Relaxed point defects in Ag4CdGe2S7 (Cc)

Each is one defect in a periodic cell, named by the atoms that it adds and removes. Nearby atoms may have rearranged, and its site needn't be the most stable one. Unless it was free, the lattice is the bulk crystal's, which may come from another functional.

One interstitial S atom (Ag24Cd6Ge12S43, charge -1, atomic moments summing to 0.8 μB), loosely relaxed in r2SCAN:
85
Lattice="-0.6033 0 10.5685 8.7842 -10.2547 -0.011 8.7842 10.2547 -0.011" pbc="T T T"
S 11.406 -5.663 0.262
S 11.694 0.992 0.347
S 2.715 -2.408 0.368
Ag 12.419 -1.438 0.464
Ag 12.547 5.537 0.61
Ag 3.738 2.344 0.78
S 6.433 -1.112 1.118
S 6.788 -7.972 1.152
S 6.847 5.513 1.228
S 8.802 -3.211 1.358
S 1.825 0.849 1.635
S 10.632 4.176 1.607
Cd 7.406 7.986 1.584
Cd 7.396 -5.496 1.719
Cd 7.415 1.138 1.707
Ge 10.546 -4.498 1.923
Ge 2.251 -1.238 2.158
Ge 11.131 2.107 2.152
S 11.693 -2.679 2.48
S 14.298 -0.863 2.486
S 5.309 -4.328 2.592
S 5.489 2.446 2.611
Ge 5.808 -2.18 2.922
Ge 14.828 1.223 2.928
Ge 6.094 4.545 3.127
S 9.442 1.081 3.212
S 9.344 8.043 3.231
Ag 9.636 -1.499 3.26
S 9.431 -5.784 3.364
Ag 9.905 5.537 3.524
Ag 9.828 -8.352 3.704
S 12.88 2.22 3.691
S 3.938 -1.227 3.81
S 13.065 -4.886 3.983
Ag 13.488 -2.442 4.467
S 7.41 -1.954 4.478
S 7.49 -8.808 4.606
Ag 4.505 1.158 4.608
S 7.763 4.644 4.597
Ag 13.177 4.592 4.606
Ag 8.383 -4.224 5.101
Ag 8.454 2.308 5.249
Ag 8.502 9.463 5.202
S 11.509 -1.082 5.378
S 11.28 5.838 5.644
S 2.57 2.329 5.681
Ag 12.288 1.227 5.992
S 6.366 -5.553 6.219
Ag 12.265 -5.637 6.237
Ag 3.562 -2.183 6.201
S 15.265 -2.14 6.313
S 6.364 1.232 6.39
S 10.277 -4.18 6.82
Cd 7.075 5.656 6.823
Cd 7.049 -1.195 6.886
S 10.333 2.544 6.913
Cd 7.126 -7.872 7.008
S 1.536 -0.873 6.976
Ge 10.923 -2.109 7.18
Ge 10.725 4.648 7.384
Ge 1.98 1.222 7.464
S 13.935 0.996 7.885
Ge 5.623 -4.708 8.134
S 5.24 -2.505 8.057
Ge 14.464 -1.148 8.146
S 9.285 -0.869 8.083
S 5.205 4.385 8.06
Ge 5.644 2.214 8.247
S 9.137 -7.969 8.524
S 9.018 5.568 8.503
S 12.608 -2.308 8.814
Ag 9.302 -5.087 8.865
S 12.476 4.564 8.903
Ag 9.407 8.093 8.864
S 3.728 1.231 9.047
Ag 9.557 1.671 9.078
S 6.993 -5.514 9.613
S 7.172 1.858 9.821
S 7.187 8.922 9.784
Ag 8.818 -2.24 9.911
Ag 4.01 -1.127 9.958
Ag 13.076 2.245 10.019
Ag 4.277 5.372 10.288
Ag 8.103 -9.299 10.487
Ag 8.151 4.115 10.477

One interstitial Ag atom (Ag25Cd6Ge12S42, charge +1), loosely relaxed in r2SCAN:
85
Lattice="-0.6033 0 10.5685 8.7842 -10.2547 -0.011 8.7842 10.2547 -0.011" pbc="T T T"
S 11.64 1.092 0.335
S 11.66 -5.742 0.376
S 2.855 -2.392 0.351
Ag 3.89 2.192 0.569
Ag 12.575 5.511 0.637
Ag 12.512 -1.231 0.79
S 6.762 -1.266 1.07
S 15.567 2.1 1.066
S 6.629 5.858 1.392
Cd 7.389 -5.722 1.623
S 1.917 0.859 1.585
S 10.579 4.278 1.639
S 10.592 -2.616 1.665
Cd 7.415 1.12 1.716
Cd 7.5 8.339 1.668
Ge 2.349 -1.226 2.125
Ge 11.094 2.202 2.143
Ge 11.032 -4.704 2.207
S 5.42 -4.408 2.557
S 5.44 2.514 2.569
S 14.197 -0.929 2.654
Ge 5.963 -2.281 2.884
Ge 14.724 1.212 2.923
Ge 5.878 4.642 3.103
S 9.425 1.19 3.233
S 9.431 8.1 3.237
S 9.34 -5.695 3.253
Ag 9.808 -8.26 3.562
Ag 9.795 -1.365 3.634
Ag 9.656 5.542 3.559
S 4.099 -1.209 3.68
S 12.858 2.295 3.688
S 12.743 -4.65 3.848
S 7.498 -8.8 4.5
S 7.501 -2.059 4.469
Ag 4.523 1.161 4.608
S 7.481 4.757 4.627
Ag 4.615 -5.607 4.704
Ag 13.287 -2.282 4.713
Ag 8.468 -4.276 5.218
Ag 8.469 2.509 5.227
Ag 8.417 9.469 5.211
S 11.302 5.706 5.511
S 11.306 -1.056 5.622
S 2.534 2.287 5.597
Ag 3.454 -2.232 5.938
Ag 12.279 1.27 5.965
Ag 12.092 -5.637 6.134
S 6.487 1.093 6.241
S 15.222 -2.149 6.348
S 6.488 -5.585 6.373
Cd 7.17 -7.997 6.918
Cd 7.109 -1.33 6.887
S 1.505 -0.908 6.896
S 10.308 2.544 6.94
S 10.239 -4.254 7.01
Cd 7.107 5.711 6.961
Ge 10.802 4.647 7.349
Ge 10.74 -2.161 7.416
Ge 1.991 1.168 7.391
S 5.166 4.242 7.809
S 5.093 -2.499 7.856
S 13.955 1.008 7.851
Ge 5.668 2.074 8.026
Ge 5.652 -4.623 8.192
Ge 14.444 -1.129 8.16
S 9.132 -8.086 8.52
S 9.042 -1.21 8.519
S 9.148 5.674 8.46
S 12.518 -2.094 8.937
S 3.799 1.085 8.907
Ag 9.51 1.272 8.899
S 12.559 4.559 8.918
Ag 9.465 -5.541 8.979
Ag 9.543 8.256 8.952
S 7.163 -4.839 9.809
S 7.118 1.9 9.76
S 7.181 8.763 9.755
Ag 4.252 -1.244 9.97
Ag 13.059 2.228 9.972
Ag 8.684 3.862 10.127
Ag 5.823 4.161 10.266
Ag 8.203 -9.534 10.483
Ag 12.748 -3.963 10.488
Ag 8.155 -2.614 10.49

One interstitial Cd atom (Ag24Cd7Ge12S42, charge +2), relaxed in r2SCAN:
85
Lattice="-0.6033 0 10.5685 8.7842 -10.2547 -0.011 8.7842 10.2547 -0.011" pbc="T T T"
S 11.633 -5.724 0.427
S 2.859 -2.365 0.397
S 11.613 1.136 0.359
Ag 3.816 2.146 0.617
Ag 12.605 5.537 0.654
Ag 12.492 -1.142 0.913
S 6.758 -1.211 1.096
S 15.561 2.118 1.09
S 6.555 5.964 1.431
Cd 7.363 -5.698 1.636
S 10.587 -2.596 1.64
S 1.858 0.879 1.641
Cd 7.406 1.175 1.732
S 10.609 4.316 1.67
Cd 7.572 8.481 1.714
Ge 2.365 -1.199 2.174
Ge 11.087 2.237 2.181
Ge 10.993 -4.667 2.279
S 5.427 -4.364 2.588
S 5.397 2.535 2.58
S 14.223 -0.898 2.692
Ge 5.978 -2.239 2.911
Ge 14.717 1.258 2.958
Ge 5.832 4.643 3.113
S 9.319 -5.682 3.28
S 9.402 1.249 3.268
S 9.452 8.115 3.29
Ag 9.792 -1.285 3.579
Ag 9.661 5.555 3.584
Ag 9.81 -8.265 3.663
S 4.115 -1.168 3.718
S 12.847 2.31 3.731
S 12.733 -4.587 3.866
S 7.479 -8.76 4.545
S 7.53 -2.022 4.487
S 7.465 4.793 4.591
Ag 4.635 -5.593 4.716
Ag 4.531 1.189 4.651
Ag 13.26 -2.214 4.75
Ag 8.417 9.517 5.231
Ag 8.453 -4.252 5.253
Ag 8.462 2.569 5.278
S 11.324 5.726 5.509
S 11.259 -1.026 5.634
S 2.552 2.34 5.652
Ag 3.454 -2.214 5.969
Ag 12.264 1.285 6.007
Ag 12.076 -5.572 6.126
S 6.482 1.169 6.298
S 6.491 -5.558 6.403
S 15.206 -2.121 6.359
Cd 7.06 -1.272 6.88
S 1.512 -0.869 6.91
Cd 7.14 5.74 6.931
Cd 7.164 -7.958 6.97
S 10.304 2.573 6.98
S 10.224 -4.23 7.067
Ge 10.659 -2.118 7.418
Ge 1.992 1.201 7.43
Ge 10.824 4.677 7.35
S 5.162 4.309 7.824
S 5.085 -2.467 7.891
S 13.948 1.029 7.892
Ge 5.655 2.13 8.089
Ge 5.658 -4.589 8.218
Ge 14.478 -1.093 8.179
S 9.17 5.734 8.435
S 8.991 -1.154 8.532
S 9.118 -8.095 8.58
S 3.794 1.127 8.949
Ag 9.448 1.32 8.937
S 12.566 4.587 8.935
Ag 9.426 -5.574 8.991
S 12.463 -1.945 8.97
Ag 9.597 8.31 8.982
S 7.166 -4.797 9.842
S 7.101 2.048 9.829
S 7.186 8.689 9.764
Ag 4.247 -1.216 9.999
Ag 13.043 2.269 10.008
Ag 8.832 3.916 10.104
Ag 6.055 4.492 10.122
Ag 8.163 -9.59 10.52
Cd 12.644 -3.902 10.519
Ag 8.102 -2.544 10.492

One interstitial Ge atom (Ag24Cd6Ge13S42, charge +2), loosely relaxed in r2SCAN:
85
Lattice="-0.6033 0 10.5685 8.7842 -10.2547 -0.011 8.7842 10.2547 -0.011" pbc="T T T"
Ag 8.491 -9.648 0.046
S 11.711 -5.603 0.25
Ge 9.787 -7.134 0.31
S 2.874 -2.344 0.343
S 11.593 1.097 0.335
Ag 12.601 -1.194 0.674
Ag 12.569 5.538 0.655
Ag 3.658 2.25 0.789
S 6.756 -1.254 1.078
S 15.48 2.182 1.114
S 6.773 5.575 1.085
S 10.628 -2.497 1.625
Cd 7.421 1.166 1.631
Cd 7.268 -5.604 1.689
S 1.745 0.82 1.654
S 10.612 4.303 1.661
Cd 7.428 7.992 1.692
Ge 11.055 2.21 2.135
Ge 11.103 -4.538 2.179
Ge 2.34 -1.295 2.168
S 5.349 -4.335 2.646
S 14.224 -0.967 2.593
S 5.413 2.456 2.572
Ge 5.959 -2.209 2.919
Ge 14.698 1.171 2.949
Ge 5.976 4.588 2.899
S 9.411 -5.641 3.144
S 9.372 1.23 3.232
S 9.422 8.04 3.256
Ag 9.78 -1.299 3.626
Ag 9.751 -8.197 3.658
S 12.886 -4.559 3.652
S 4.09 -1.117 3.697
S 12.835 2.236 3.707
Ag 9.761 5.45 3.673
S 7.469 -8.836 4.542
S 7.493 -1.98 4.508
S 7.462 4.836 4.518
Ag 13.337 -2.201 4.703
Ag 4.578 1.28 4.724
Ag 13.331 4.552 4.734
Ag 8.505 -4.196 5.138
Ag 8.48 2.626 5.207
Ag 8.471 9.447 5.216
S 11.331 -1.039 5.605
S 2.517 2.362 5.636
S 11.335 5.765 5.615
Ag 12.335 -5.592 5.902
Ag 3.488 -2.155 5.957
Ag 12.289 1.278 6.024
S 15.256 -2.145 6.342
S 6.505 -5.53 6.366
S 6.475 1.267 6.376
S 10.373 -4.254 6.835
Cd 6.985 -7.969 6.905
Cd 7.117 -1.158 6.917
S 10.312 2.564 6.931
Cd 7.149 5.696 6.927
S 1.539 -0.84 6.951
Ge 10.779 -2.156 7.392
Ge 2.103 1.21 7.439
Ge 10.777 4.65 7.41
S 5.156 4.377 7.825
S 5.13 -2.432 7.876
S 13.922 0.954 7.953
Ge 5.651 -4.563 8.18
Ge 14.446 -1.197 8.176
Ge 5.7 2.254 8.203
S 9.099 -8.085 8.523
S 9.092 -1.216 8.505
S 9.11 5.644 8.515
Ag 9.32 -5.44 8.66
Ag 9.46 1.343 8.898
S 12.585 4.605 8.939
Ag 9.531 8.184 8.91
S 12.539 -2.202 8.955
S 3.8 1.224 9.02
S 7.17 -4.796 9.835
S 7.197 2.032 9.817
Ag 4.446 5.753 9.84
S 7.174 8.666 9.777
Ag 4.256 -1.148 9.968
Ag 12.974 2.295 10.007
Ag 8.156 -2.551 10.503
Ag 8.192 4.257 10.484

One interstitial Ge atom (Ag24Cd6Ge13S42, charge +1, atomic moments summing to 0.6 μB), loosely relaxed in r2SCAN:
85
Lattice="-0.6033 0 10.5685 8.7842 -10.2547 -0.011 8.7842 10.2547 -0.011" pbc="T T T"
Ag 8.484 -9.632 0.047
S 11.733 -5.562 0.287
S 11.619 1.11 0.322
Ge 9.761 -7.126 0.429
S 2.85 -2.385 0.378
Ag 3.803 2.232 0.637
Ag 12.578 -1.203 0.683
Ag 12.599 5.532 0.654
S 6.77 -1.266 1.095
S 15.487 2.195 1.131
S 6.786 5.556 1.087
S 10.597 -2.477 1.635
S 1.8 0.873 1.565
Cd 7.383 1.163 1.636
Cd 7.402 -5.582 1.655
S 10.63 4.3 1.658
Cd 7.404 7.982 1.692
Ge 11.064 2.206 2.129
Ge 11.118 -4.517 2.186
Ge 2.285 -1.274 2.187
S 5.43 -4.362 2.611
S 14.208 -0.964 2.598
S 5.388 2.457 2.586
Ge 5.974 -2.224 2.941
Ge 5.967 4.581 2.902
Ge 14.701 1.174 2.95
S 9.467 -5.614 3.227
S 9.369 1.228 3.208
S 9.368 7.976 3.271
Ag 9.762 -8.229 3.589
Ag 9.799 -1.291 3.648
S 12.902 -4.534 3.666
S 4.112 -1.17 3.715
S 12.825 2.225 3.714
Ag 9.752 5.411 3.675
S 7.476 -8.825 4.54
S 7.526 -1.991 4.522
S 7.449 4.811 4.531
Ag 13.339 -2.191 4.716
Ag 4.555 1.19 4.718
Ag 13.303 4.569 4.665
Ag 8.478 -4.215 5.205
Ag 8.496 2.606 5.19
Ag 8.472 9.439 5.164
S 11.337 -1.024 5.626
S 2.508 2.333 5.612
S 11.321 5.757 5.615
Ag 12.302 -5.619 5.892
Ag 3.435 -2.143 5.957
Ag 12.302 1.289 6.05
S 6.455 -5.512 6.32
S 15.257 -2.13 6.352
S 6.478 1.276 6.359
Cd 7.04 -7.922 6.914
S 10.385 -4.246 6.86
Cd 7.108 -1.153 6.911
S 10.302 2.553 6.938
Cd 7.126 5.706 6.922
S 1.491 -0.834 6.956
Ge 10.777 -2.15 7.407
Ge 2.049 1.223 7.436
Ge 10.764 4.644 7.41
S 5.138 4.377 7.822
S 5.089 -2.37 7.863
S 13.956 0.982 7.95
Ge 5.616 -4.509 8.132
Ge 14.448 -1.176 8.184
Ge 5.689 2.251 8.186
S 9.095 -8.031 8.535
S 9.079 -1.221 8.515
S 9.092 5.646 8.504
Ag 9.385 -5.39 8.748
Ag 9.45 1.339 8.916
S 12.565 4.619 8.913
Ag 9.551 8.187 8.942
S 12.543 -2.186 8.964
S 3.808 1.175 8.971
S 7.122 -4.826 9.749
S 7.178 2.032 9.814
S 7.172 8.678 9.785
Ag 4.446 5.757 9.852
Ag 4.228 -1.186 10.029
Ag 13.001 2.326 10.005
Ag 8.139 -2.634 10.49
Ag 8.22 4.243 10.473

S in place of one Ag atom (Ag23Cd6Ge12S43, charge +1), loosely relaxed in r2SCAN:
84
Lattice="-0.6033 0 10.5685 8.7842 -10.2547 -0.011 8.7842 10.2547 -0.011" pbc="T T T"
S 2.795 -2.254 0.315
S 11.648 1.168 0.274
S 11.703 -5.863 0.546
Ag 12.557 5.653 0.627
Ag 12.582 -1.163 0.673
S 6.666 5.53 1.017
S 6.818 -1.39 1.056
S 15.611 2.167 1.061
S 4.155 1.511 1.273
Cd 7.418 -5.629 1.601
S 10.602 -2.47 1.587
Cd 7.463 1.009 1.577
S 10.605 4.354 1.639
Cd 7.363 7.953 1.567
S 2.206 1.027 1.814
Ge 11.046 -4.544 2.128
Ge 11.095 2.258 2.082
Ge 2.387 -1.266 2.207
S 5.414 -4.431 2.578
S 14.234 -0.959 2.578
S 5.353 2.305 2.79
Ge 6.022 -2.324 2.904
Ge 14.769 1.181 2.873
Ge 5.788 4.685 2.863
S 9.335 -5.47 3.241
S 9.394 1.263 3.166
S 9.358 8.153 3.17
Ag 9.716 -7.958 3.629
Ag 9.793 -1.293 3.599
S 12.88 2.245 3.627
Ag 9.665 5.528 3.632
S 12.781 -4.494 3.729
S 4.109 -1.342 3.738
S 7.362 4.789 4.436
S 7.516 -8.821 4.485
S 7.514 -1.981 4.503
Ag 13.332 -2.143 4.712
Ag 13.303 4.565 4.691
Ag 4.53 0.808 4.949
Ag 8.512 2.643 5.146
Ag 8.382 9.442 5.217
Ag 8.406 -4.207 5.312
S 2.611 2.281 5.537
S 11.304 -1.028 5.606
S 11.283 5.737 5.575
Ag 12.276 1.316 5.938
Ag 12.188 -5.593 5.967
Ag 3.447 -2.222 6.097
S 6.441 -5.601 6.334
S 6.552 1.281 6.35
S 15.244 -2.183 6.371
Cd 7.199 -7.982 6.932
Cd 7.136 -1.168 6.921
S 1.471 -0.864 6.893
S 10.291 2.548 6.925
Cd 7.061 5.613 6.887
S 10.297 -4.243 6.969
Ge 10.784 -2.145 7.41
Ge 2.035 1.209 7.362
Ge 10.76 4.637 7.396
S 13.967 0.982 7.812
S 5.182 -2.482 7.89
S 5.086 4.347 7.862
Ge 5.681 -4.629 8.18
Ge 14.455 -1.158 8.181
Ge 5.624 2.211 8.153
S 9.22 -7.939 8.468
S 9.102 -1.172 8.516
S 9.056 5.622 8.474
S 3.819 1.011 8.786
Ag 9.417 8.146 8.846
Ag 9.394 1.409 8.943
S 12.554 4.604 8.934
S 12.569 -2.199 8.963
Ag 9.747 -5.338 9.115
S 7.237 -4.966 9.734
S 7.096 2.034 9.831
S 7.206 8.939 9.815
Ag 12.878 -4.581 9.886
Ag 13.116 2.232 9.924
Ag 4.287 -1.253 10
Ag 8.107 -9.23 10.293
Ag 8.239 -2.751 10.364
Ag 8.185 4.229 10.464

S in place of one Cd atom (Ag24Cd5Ge12S43, charge +2), relaxed in r2SCAN:
84
Lattice="-0.6033 0 10.5685 8.7842 -10.2547 -0.011 8.7842 10.2547 -0.011" pbc="T T T"
Ag 8.676 -2.508 0.027
S 2.943 -2.265 0.267
S 11.774 -5.867 0.364
S 11.467 1.085 0.376
Ag 12.582 5.64 0.64
Ag 12.537 -1.22 0.651
Ag 4.124 2.112 0.814
S 6.823 5.603 1.024
S 6.783 -1.192 1.144
S 15.52 2.096 1.054
Cd 7.419 -5.735 1.582
S 10.637 -2.59 1.648
S 2.021 0.919 1.644
S 10.602 4.362 1.622
Cd 7.375 8.079 1.57
S 7.853 1.842 1.887
Ge 11.13 -4.687 2.09
Ge 2.349 -1.211 2.097
Ge 11.131 2.293 2.147
S 5.44 -4.477 2.567
S 14.166 -0.985 2.592
S 6.011 2.373 2.628
Ge 5.994 -2.332 2.832
Ge 14.725 1.145 2.895
Ge 6.11 4.708 2.905
S 9.38 8.137 3.136
S 9.425 -5.665 3.166
S 9.267 1.427 3.397
Ag 9.653 -1.204 3.518
Ag 9.752 -8.202 3.57
Ag 9.878 5.667 3.571
S 12.907 -4.713 3.655
S 4.059 -1.389 3.668
S 12.836 2.253 3.702
S 7.469 -8.841 4.497
S 7.505 -2.142 4.479
S 7.596 4.974 4.514
Ag 4.559 -5.591 4.73
Ag 13.334 -2.336 4.695
Ag 4.295 0.741 4.841
Ag 8.498 -4.359 5.181
Ag 8.479 9.449 5.199
S 11.288 -1.158 5.518
Ag 8.329 2.787 5.518
S 2.515 2.278 5.587
S 11.289 5.717 5.662
Ag 12.121 -5.589 5.929
Ag 12.2 1.161 5.949
Ag 3.452 -2.213 6.037
S 6.351 1.239 6.176
S 15.244 -2.135 6.348
S 6.462 -5.581 6.375
Cd 7.068 -8.012 6.909
Cd 7.106 -1.151 6.853
S 10.25 -4.292 6.984
S 1.486 -0.907 6.962
S 10.303 2.484 7.013
Cd 7.103 5.721 6.961
Ge 10.756 -2.185 7.387
Ge 1.951 1.203 7.423
Ge 10.786 4.581 7.467
S 5.069 4.435 7.748
S 13.869 0.976 7.847
S 5.16 -2.456 7.89
Ge 5.581 2.285 7.988
Ge 5.686 -4.603 8.213
Ge 14.431 -1.148 8.168
S 9.058 -8.049 8.479
S 9.061 -1.223 8.49
S 9.075 5.548 8.571
S 12.544 -2.222 8.935
S 3.745 1.224 8.893
Ag 9.463 8.094 8.937
Ag 9.551 -5.556 9.005
Ag 9.245 1.31 8.959
S 12.591 4.549 8.975
S 6.955 2.01 9.654
S 7.237 -4.798 9.802
S 7.2 8.925 9.772
Ag 13.062 -4.582 9.9
Ag 4.409 -1.071 9.998
Ag 12.966 2.116 9.996
Ag 8.28 -9.39 10.545
Ag 8.173 4.008 10.508

S in place of one Cd atom (Ag24Cd5Ge12S43, charge +1, atomic moments summing to 0.8 μB), loosely relaxed in r2SCAN:
84
Lattice="-0.6033 0 10.5685 8.7842 -10.2547 -0.011 8.7842 10.2547 -0.011" pbc="T T T"
Ag 8.662 -2.505 0.015
S 2.949 -2.27 0.246
S 11.807 -5.913 0.379
S 11.424 1.072 0.416
Ag 12.556 -1.226 0.632
Ag 12.566 5.635 0.632
Ag 4.203 2.066 0.843
S 15.506 2.094 1.04
S 6.833 5.582 1.022
S 6.78 -1.194 1.13
Cd 7.447 -5.738 1.582
S 10.656 -2.615 1.617
S 2.044 0.916 1.623
S 10.575 4.364 1.63
Cd 7.357 8.063 1.566
S 7.857 1.811 1.948
Ge 11.136 -4.708 2.081
Ge 2.342 -1.217 2.069
Ge 11.111 2.312 2.178
S 5.453 -4.482 2.542
S 14.16 -0.981 2.603
S 6.026 2.37 2.696
Ge 5.996 -2.337 2.824
Ge 14.721 1.153 2.891
Ge 6.131 4.701 2.914
S 9.377 8.142 3.118
S 9.445 -5.695 3.163
S 9.276 1.41 3.435
Ag 9.662 -1.306 3.537
Ag 9.769 -8.259 3.575
Ag 9.919 5.674 3.614
S 12.918 -4.738 3.65
S 4.047 -1.411 3.652
S 12.834 2.253 3.714
S 7.455 -8.8 4.492
S 7.471 -2.121 4.488
S 7.617 4.995 4.523
Ag 4.564 -5.602 4.696
Ag 13.327 -2.378 4.707
Ag 4.306 0.738 4.766
Ag 8.475 -4.35 5.149
Ag 8.456 9.481 5.161
S 11.296 -1.155 5.519
S 2.53 2.269 5.569
Ag 8.297 2.794 5.573
S 11.334 5.753 5.679
Ag 12.098 -5.586 5.901
Ag 12.184 1.173 5.959
Ag 3.464 -2.139 6.063
S 6.333 1.236 6.186
S 15.246 -2.124 6.347
S 6.455 -5.571 6.371
Cd 7.055 -8.002 6.919
Cd 7.107 -1.138 6.867
S 1.457 -0.893 6.936
S 10.238 -4.286 6.961
S 10.294 2.51 7.031
Cd 7.108 5.732 6.966
Ge 10.745 -2.188 7.379
Ge 1.936 1.207 7.403
Ge 10.794 4.609 7.464
S 5.068 4.434 7.714
S 5.166 -2.444 7.914
S 13.85 0.978 7.858
Ge 5.573 2.286 7.998
Ge 5.695 -4.595 8.22
Ge 14.429 -1.143 8.172
S 9.058 -8.024 8.461
S 9.069 -1.199 8.485
S 9.083 5.564 8.572
S 12.549 -2.233 8.927
S 3.72 1.242 8.878
Ag 9.468 8.12 8.927
Ag 9.629 -5.516 9.027
Ag 9.219 1.36 8.998
S 12.593 4.555 8.976
S 6.893 1.963 9.689
S 7.26 -4.817 9.79
S 7.194 8.932 9.779
Ag 4.286 5.639 9.894
Ag 4.395 -1.013 10.005
Ag 12.915 2.104 10.018
Ag 8.183 3.981 10.439
Ag 8.292 -9.38 10.535

S in place of one Ge atom (Ag24Cd6Ge11S43, charge +2), relaxed in r2SCAN:
84
Lattice="-0.6033 0 10.5685 8.7842 -10.2547 -0.011 8.7842 10.2547 -0.011" pbc="T T T"
S 11.608 -5.776 0.348
S 11.662 1.084 0.304
S 2.773 -2.312 0.39
Ag 3.548 2.077 0.597
Ag 12.572 -1.267 0.652
Ag 12.592 5.646 0.658
S 6.78 -1.265 1.072
S 15.54 2.179 1.062
S 6.746 5.559 1.066
Cd 7.354 1.191 1.526
Cd 7.404 -5.644 1.612
S 10.653 4.313 1.631
Cd 7.406 7.997 1.642
S 10.646 -2.571 1.657
S 1.717 0.878 1.805
Ge 11.099 2.208 2.1
Ge 11.088 -4.662 2.168
Ge 2.297 -1.212 2.225
S 5.384 2.424 2.534
S 5.443 -4.336 2.59
S 14.208 -0.959 2.566
Ge 5.962 -2.201 2.926
Ge 14.731 1.182 2.877
Ge 5.931 4.557 2.882
S 9.362 1.213 3.104
S 9.361 -5.596 3.241
S 9.381 8.027 3.261
Ag 9.76 -1.313 3.596
Ag 9.786 5.493 3.634
S 12.851 -4.69 3.736
S 4.108 -1.103 3.717
S 12.848 2.248 3.654
Ag 9.754 -8.062 3.77
S 7.446 -8.852 4.515
S 7.496 -1.945 4.53
S 7.486 4.823 4.467
Ag 13.335 -2.328 4.613
Ag 4.599 -5.651 4.659
Ag 4.678 1.332 4.802
Ag 8.649 2.676 5.064
Ag 8.498 -4.185 5.225
Ag 8.381 9.429 5.182
S 11.347 -1.144 5.567
S 11.371 5.762 5.581
S 2.555 2.194 5.755
Ag 12.285 1.172 5.91
Ag 3.45 -2.13 5.99
Ag 3.506 4.489 6.174
S 15.205 -2.151 6.334
S 6.475 -5.529 6.352
S 6.678 1.472 6.413
Cd 7.258 5.766 6.833
Cd 7.023 -7.98 6.894
S 10.354 -4.335 6.939
Cd 7.129 -1.179 6.931
S 1.414 -0.959 6.91
S 10.391 2.566 6.863
Ge 10.809 -2.23 7.388
Ge 10.848 4.657 7.392
Ge 1.89 1.084 7.575
S 5.129 -2.41 7.876
S 13.866 0.939 7.859
S 5.37 4.294 7.879
S 5.878 2.309 8.126
Ge 5.682 -4.555 8.182
Ge 14.443 -1.181 8.191
S 8.955 -8.084 8.509
S 9.128 -1.209 8.476
S 9.138 5.598 8.493
Ag 9.448 -5.572 8.892
S 12.574 -2.278 8.946
Ag 9.632 1.337 8.854
Ag 9.442 8.121 8.915
S 12.594 4.62 8.956
S 3.528 0.923 9.102
S 7.344 2.105 9.625
S 7.202 -4.776 9.79
S 7.176 8.838 9.808
Ag 13.067 2.251 9.942
Ag 12.987 -4.551 10.019
Ag 4.216 -1.281 10.044
Ag 8.15 -9.434 10.533
Ag 8.226 -2.573 10.48
Ag 8.203 4.292 10.521

S in place of one Ge atom (Ag24Cd6Ge11S43, charge +1, atomic moments summing to 0.8 μB), relaxed in r2SCAN:
84
Lattice="-0.6033 0 10.5685 8.7842 -10.2547 -0.011 8.7842 10.2547 -0.011" pbc="T T T"
S 11.625 -5.764 0.337
S 11.664 1.078 0.294
S 2.759 -2.346 0.399
Ag 12.582 -1.275 0.649
Ag 3.575 2.09 0.636
Ag 12.611 5.616 0.66
S 6.77 -1.264 1.068
S 15.546 2.177 1.067
S 6.75 5.56 1.069
Cd 7.354 1.189 1.532
Cd 7.415 -5.649 1.624
S 10.641 -2.568 1.647
S 10.652 4.294 1.617
Cd 7.413 7.999 1.646
S 1.718 0.871 1.793
Ge 11.095 2.194 2.087
Ge 11.086 -4.657 2.152
Ge 2.275 -1.218 2.212
S 5.449 -4.342 2.597
S 14.212 -0.96 2.57
S 5.392 2.432 2.551
Ge 5.954 -2.201 2.923
Ge 14.734 1.183 2.88
Ge 5.929 4.57 2.89
S 9.365 1.199 3.106
S 9.382 -5.617 3.235
S 9.376 8.012 3.261
Ag 9.771 -1.333 3.601
S 12.849 2.25 3.643
Ag 9.792 5.464 3.622
S 12.843 -4.676 3.731
S 4.098 -1.109 3.705
Ag 9.79 -8.113 3.805
S 7.445 -8.82 4.513
S 7.487 -1.938 4.526
S 7.48 4.83 4.471
Ag 13.316 -2.31 4.626
Ag 4.574 -5.653 4.671
Ag 4.681 1.315 4.801
Ag 8.674 2.69 5.049
Ag 8.489 -4.188 5.198
Ag 8.382 9.451 5.155
S 11.329 -1.119 5.582
S 11.357 5.781 5.587
S 2.581 2.224 5.777
Ag 12.302 1.197 5.904
Ag 3.46 -2.107 5.985
Ag 12.301 -5.731 6.187
S 6.479 -5.54 6.344
S 15.208 -2.149 6.329
S 6.682 1.457 6.411
Cd 7.272 5.771 6.841
Cd 7.035 -7.989 6.904
S 10.343 -4.322 6.923
Cd 7.119 -1.171 6.93
S 1.407 -0.943 6.894
S 10.393 2.569 6.871
Ge 10.795 -2.223 7.389
Ge 10.848 4.657 7.387
Ge 1.895 1.088 7.57
S 5.13 -2.422 7.876
S 13.874 0.941 7.865
S 5.384 4.309 7.893
S 5.852 2.299 8.123
Ge 5.69 -4.562 8.174
Ge 14.446 -1.181 8.182
S 8.967 -8.077 8.514
S 9.113 -1.215 8.485
S 9.151 5.605 8.499
Ag 9.6 1.329 8.848
Ag 9.464 -5.558 8.889
S 12.569 -2.271 8.938
S 12.602 4.622 8.946
Ag 9.449 8.151 8.916
S 3.498 0.92 9.134
S 7.319 2.091 9.632
S 7.2 -4.803 9.79
S 7.17 8.824 9.803
Ag 13.064 2.271 9.948
Ag 12.997 -4.527 10.016
Ag 4.194 -1.302 10.04
Ag 8.143 -9.442 10.525
Ag 8.205 -2.593 10.486
Ag 8.193 4.281 10.513
